Relaxed point defects in Cd2SnSiAs4 (I-4)

Each is one defect in a periodic cell, named by the atoms that it adds and removes. Nearby atoms may have rearranged, and its site needn't be the most stable one. Unless it was free, the lattice is the bulk crystal's, which may come from another functional.

One Cd vacancy (As32Cd15Si8Sn8), relaxed in r2SCAN+rVV10:
63
Lattice="-12.0009 0 0 0 -12.0009 0 18.0013 18.0013 11.447" pbc="T T T"
Sn -9.07 -9.066 0.034
Cd -5.999 -6.001 0.002
Cd 0.002 -6 0.001
Sn -2.927 -2.935 0.033
Cd -5.998 -0.001 0
As -1.493 -1.134 1.289
As 1.498 1.131 1.287
As -7.659 -7.398 1.511
As -1.612 -7.417 1.528
As -4.335 -4.603 1.51
As 1.618 -4.585 1.529
As -7.634 -1.384 1.534
As -4.362 1.384 1.535
Cd -0.077 -2.869 2.73
Cd 0.083 2.867 2.729
Si -2.955 -0.041 2.817
Si 2.96 0.042 2.818
Si -2.972 -6 2.853
Si 2.977 -6.002 2.854
Cd -5.993 -3.009 2.853
Cd -6.002 3.008 2.855
As -1.584 -4.592 4.162
As 4.377 -4.639 4.193
As -4.366 -1.38 4.192
As 1.614 -1.371 4.176
As -1.609 1.371 4.176
As 4.37 1.38 4.193
As -4.371 4.638 4.193
As 1.586 4.592 4.161
Cd 2.981 -3.004 5.716
Sn 0.003 0 5.713
Sn 6.002 -0.001 5.723
Cd -2.976 3.003 5.717
Cd 2.999 3.023 5.732
Sn 0.001 6 5.724
Sn 6.003 6 5.734
Cd 9.005 8.98 5.731
As 1.365 1.626 7.254
As 7.383 1.631 7.254
As 4.632 4.389 7.271
As 10.594 4.415 7.287
As 1.41 7.586 7.286
As 7.374 7.611 7.272
As 4.624 10.367 7.254
As 10.641 10.375 7.255
Si 6.045 3.041 8.629
Si 12.002 3.024 8.595
Si 5.962 8.958 8.63
Si 12.004 8.976 8.594
Cd 2.995 11.995 8.593
Cd 9.012 12.006 8.595
Cd 8.87 5.921 8.72
Cd 3.136 6.08 8.717
As 13.419 4.385 9.918
As 10.588 7.616 9.92
As 13.399 10.34 9.937
As 7.387 10.365 9.913
As 4.618 13.637 9.912
As 10.607 13.663 9.939
As 7.134 4.503 10.158
As 4.869 7.498 10.159
Sn 15.068 8.931 11.413
Sn 8.937 15.072 11.414
